Relaxed structures: I-42d CuAlTe2(110) on I-43m Li3NbO4(110)

1 cell of CuAlTe2(110) on 1 of Li3NbO4(110), with [1-11] along [1-1-1]; the film is strained by −1.2% and −1.8% in the plane and +1.2% along its normal. The learned potential PET-MAD placed the film on the substrate, for up to three pairs of terminations. DFT then relaxed up to 6 Å on each side of the interface, with the rest of the substrate held and the rest of the film rigid, and the same atoms of each slab alone.

The interface (9 Al, 9 Cu, 36 Li, 12 Nb, 48 O and 18 Te atoms), relaxed in r2SCAN+rVV10:
132
Lattice="7.2394 0 0 -2.4131 6.8254 0 0 0 50.4" pbc="T T F"
O 5.405 5.027 6.583
O 2.942 6.767 6.585
Li 4.503 3.428 6.795
Li 1.738 5.383 6.801
Nb 4.22 5.96 7.601
O 3.055 4.314 7.819
O 0.556 0.782 8.114
Li 4.36 0.784 8.062
O 5.417 2.509 8.091
Li -0.711 4.368 8.06
O 0.564 5.94 8.093
Li 1.964 2.77 8.254
O 5.59 0.005 9.427
O 2.963 1.64 9.397
Nb 6.552 1.913 9.438
O 0.563 3.337 9.395
Li 4.121 3.368 9.442
Li 1.801 5.006 9.444
O -1.857 5.27 9.427
Nb -0.377 6.813 9.437
O 0.553 0.779 10.794
O 5.502 2.503 10.879
Li 1.899 2.685 10.886
O 3.07 4.341 10.867
O 0.528 6.02 10.88
Li 4.177 0.93 11.067
Li -0.517 4.251 11.069
Nb 4.149 5.869 11.086
Li 4.315 3.306 12.294
Li 1.679 5.17 12.294
O 5.393 5.163 12.307
O 3.07 6.805 12.307
O 2.979 1.75 12.457
Li 6.505 1.757 12.47
O 0.657 3.392 12.457
Li -0.512 6.719 12.47
Li 4.315 0.83 13.723
Nb 1.733 2.45 13.671
Li -0.655 4.345 13.723
O 0.657 0.929 13.88
O 5.36 2.591 13.915
O 0.657 5.917 13.915
Li 4.315 6.102 13.908
O 2.963 4.191 13.99
Li 6.584 1.549 15.338
O 2.963 1.856 15.338
O 0.762 3.413 15.338
Nb 4.455 3.413 15.338
O 5.36 5.055 15.338
Nb 1.733 5.338 15.338
Li -0.734 6.724 15.338
O 2.979 6.738 15.338
O 2.963 4.191 16.685
O 0.657 0.929 16.795
O 5.36 2.591 16.76
O 0.657 5.917 16.76
Li 4.315 6.102 16.767
Li 4.315 0.83 16.952
Nb 1.733 2.45 17.005
Li -0.655 4.345 16.952
O 2.979 1.75 18.218
Li 6.505 1.757 18.205
O 0.657 3.392 18.218
Li -0.512 6.719 18.205
Li 4.315 3.306 18.381
Li 1.679 5.17 18.381
O 5.393 5.163 18.368
O 3.07 6.805 18.368
Li 4.17 0.931 19.617
Li -0.508 4.243 19.596
Nb 4.152 5.878 19.586
O 5.513 2.503 19.784
Li 1.907 2.682 19.808
O 3.072 4.35 19.814
O 0.514 6.021 19.804
O 0.55 0.769 19.878
O 5.572 0.021 21.242
Nb 6.547 1.928 21.248
Li 4.124 3.394 21.249
Li 1.765 5.002 21.219
O 2.943 1.635 21.312
O 0.574 3.332 21.282
O 5.355 5.266 21.289
Nb -0.397 6.803 21.26
Li 1.932 2.745 22.509
O 0.535 0.784 22.555
Li 4.298 0.878 22.597
O 5.406 2.59 22.553
O 0.522 5.896 22.585
Li -0.693 4.326 22.673
O 3.086 4.342 22.835
Nb 4.149 5.987 23.033
O 5.304 0.017 23.93
Li 1.712 5.354 23.926
Li 4.44 3.37 23.995
O 5.271 5.182 24.379
Te 6.019 2.366 26.014
Al -1.492 4.915 26.1
Te 0.857 6.013 26.322
Cu 3.802 1.645 26.84
Cu -0.485 1.59 28.325
Te 4.51 5.866 28.267
Te 1.979 2.438 28.354
Al 2.05 5.043 28.422
Cu -1.617 5.056 30.447
Al 3.242 1.63 30.51
Te 5.7 2.497 30.454
Te 0.809 5.85 30.575
Al -0.379 1.624 32.649
Cu 2.025 5.041 32.646
Te 4.447 5.84 32.613
Te 2.082 2.494 32.685
Cu 3.231 1.628 34.801
Te 5.652 2.427 34.838
Al -1.586 5.036 34.802
Te 0.876 5.906 34.766
Te 2.034 2.428 36.92
Cu -0.388 1.628 36.953
Al 2.034 5.036 36.956
Te 4.495 5.907 36.992
Al 3.255 1.66 39.094
Te 5.726 2.476 39.074
Cu -1.609 5.032 39.13
Te 0.816 5.87 39.154
Te 2.066 2.543 41.236
Te 4.336 5.775 41.216
Al -0.353 1.544 41.258
Cu 1.679 5.13 41.496
Cu 3.662 1.319 42.733
Al -0.944 4.857 42.658
Te 5.844 2.429 43.458
Te 0.999 5.918 43.831

The strained slab of I-42d CuAlTe2(110) alone (9 Al, 9 Cu and 18 Te atoms), relaxed in r2SCAN+rVV10:
36
Lattice="7.2394 0 0 -2.4131 6.8254 0 0 0 32" pbc="T T F"
Te 5.671 2.291 6.968
Te 0.921 5.726 7.333
Cu 3.644 1.322 8.037
Al -1.205 4.47 8.153
Cu -0.574 1.9 9.291
Al 2.108 5.041 9.54
Te 1.984 2.422 9.553
Te 4.519 6.03 9.582
Te 5.676 2.489 11.633
Al 3.215 1.593 11.706
Cu -1.595 5.057 11.672
Te 0.847 5.812 11.732
Al -0.379 1.619 13.848
Cu 2.025 5.036 13.844
Te 4.447 5.835 13.812
Te 2.083 2.489 13.884
Cu 3.231 1.623 16
Te 5.653 2.422 16.036
Al -1.586 5.031 16
Te 0.876 5.901 15.965
Te 2.034 2.422 18.119
Cu -0.388 1.623 18.151
Al 2.034 5.031 18.155
Te 4.496 5.902 18.191
Al 3.255 1.655 20.293
Te 5.726 2.471 20.272
Cu -1.609 5.027 20.329
Te 0.816 5.865 20.352
Te 2.066 2.538 22.435
Te 4.336 5.77 22.414
Al -0.353 1.54 22.457
Cu 1.679 5.125 22.694
Cu 3.662 1.313 23.932
Al -0.943 4.852 23.856
Te 5.844 2.424 24.656
Te 0.999 5.913 25.029

The interface (9 Al, 9 Cu, 36 Li, 12 Nb, 48 O and 18 Te atoms), relaxed in r2SCAN+rVV10:
132
Lattice="7.2394 0 0 -2.4131 6.8254 0 0 0 50.4" pbc="T T F"
O 5.431 4.888 6.628
O 3.216 6.815 6.581
Li 6.671 1.458 6.728
Li 4.472 3.32 6.842
Nb 4.211 5.742 7.675
Li 4.392 0.556 7.975
O 5.565 2.392 7.977
O 3.159 4.171 7.965
Li -0.544 4.406 8.001
O 0.609 0.812 8.08
O 0.627 5.96 8.135
Li 1.978 2.725 8.303
O 2.998 1.633 9.45
O 0.575 3.329 9.426
Li 1.823 4.974 9.404
O -1.812 5.27 9.447
Nb -0.34 6.806 9.425
O 3.213 6.784 9.432
Nb -0.649 1.885 9.489
Li 4.117 3.282 9.511
O 0.531 0.796 10.807
O 5.476 2.506 10.857
Li 1.913 2.681 10.913
O 3.077 4.331 10.905
O 0.527 6.028 10.911
Li 4.148 0.908 11.081
Li -0.5 4.287 11.065
Nb 4.143 5.862 11.104
Li 4.315 3.306 12.311
Li 1.679 5.17 12.311
O 5.393 5.163 12.323
O 3.07 6.805 12.323
O 2.979 1.75 12.474
Li 6.505 1.757 12.487
O 0.657 3.392 12.474
Li -0.512 6.719 12.487
Li 4.315 0.83 13.74
Nb 1.733 2.45 13.687
Li -0.655 4.345 13.74
O 0.657 0.929 13.897
O 5.36 2.591 13.932
O 0.657 5.917 13.932
Li 4.315 6.102 13.925
O 2.963 4.191 14.007
Li 6.584 1.549 15.354
O 2.963 1.856 15.354
O 0.762 3.413 15.354
Nb 4.455 3.413 15.354
O 5.36 5.055 15.354
Nb 1.733 5.338 15.354
Li -0.734 6.724 15.354
O 2.979 6.738 15.354
O 2.963 4.191 16.702
O 0.657 0.929 16.812
O 5.36 2.591 16.777
O 0.657 5.917 16.777
Li 4.315 6.102 16.784
Li 4.315 0.83 16.968
Nb 1.733 2.45 17.021
Li -0.655 4.345 16.968
O 2.979 1.75 18.235
Li 6.505 1.757 18.222
O 0.657 3.392 18.235
Li -0.512 6.719 18.222
Li 4.315 3.306 18.398
Li 1.679 5.17 18.398
O 5.393 5.163 18.385
O 3.07 6.805 18.385
Li 4.146 0.919 19.624
Nb 4.146 5.862 19.6
Li -0.516 4.275 19.674
Li 1.901 2.689 19.819
O 3.08 4.331 19.807
O 0.528 6.037 19.802
O 0.521 0.793 19.911
O 5.485 2.494 19.866
Li 4.123 3.255 21.205
O -1.799 5.264 21.235
O 2.96 1.655 21.258
Nb -0.658 1.867 21.256
Li 1.849 5.007 21.301
O 3.212 6.748 21.307
Nb -0.335 6.814 21.288
O 0.568 3.312 21.355
Li 1.99 2.715 22.51
O 0.582 0.768 22.64
O 0.675 5.989 22.564
O 5.49 2.282 22.719
O 3.181 4.209 22.727
Li 4.375 0.597 22.834
Li -0.342 4.398 22.783
Nb 4.275 5.722 22.983
Li 4.492 3.297 23.921
O -1.719 4.881 23.923
Li 6.693 1.531 24.148
O 3.325 6.681 24.382
Te 0.338 5.995 26.034
Al 2.799 6.825 26.098
Te 5.194 2.553 26.312
Cu 0.176 3.587 26.754
Te 4.05 5.922 28.273
Al -0.706 6.744 28.312
Te 1.774 2.55 28.363
Cu 4.17 3.407 28.485
Te 5.321 2.457 30.511
Al 0.521 3.368 30.519
Te 0.5 5.975 30.522
Cu 2.94 6.727 30.457
Te 4.137 5.969 32.618
Te 1.676 2.489 32.69
Al 4.137 3.36 32.654
Cu -0.68 6.768 32.651
Te 5.345 2.557 34.843
Cu 0.527 3.355 34.807
Te 0.469 5.903 34.771
Al 2.931 6.773 34.807
Te 1.724 2.556 36.925
Cu 4.146 3.355 36.958
Te 4.089 5.902 36.997
Al -0.689 6.773 36.961
Te 5.272 2.508 39.078
Al 0.503 3.323 39.099
Cu 2.954 6.777 39.135
Te 0.529 5.939 39.159
Te 1.692 2.44 41.241
Te 4.249 6.034 41.221
Al 4.111 3.439 41.263
Cu -0.334 6.679 41.501
Al 4.702 0.127 42.663
Cu 0.096 3.665 42.738
Te 5.153 2.554 43.463
Te 0.345 5.891 43.836
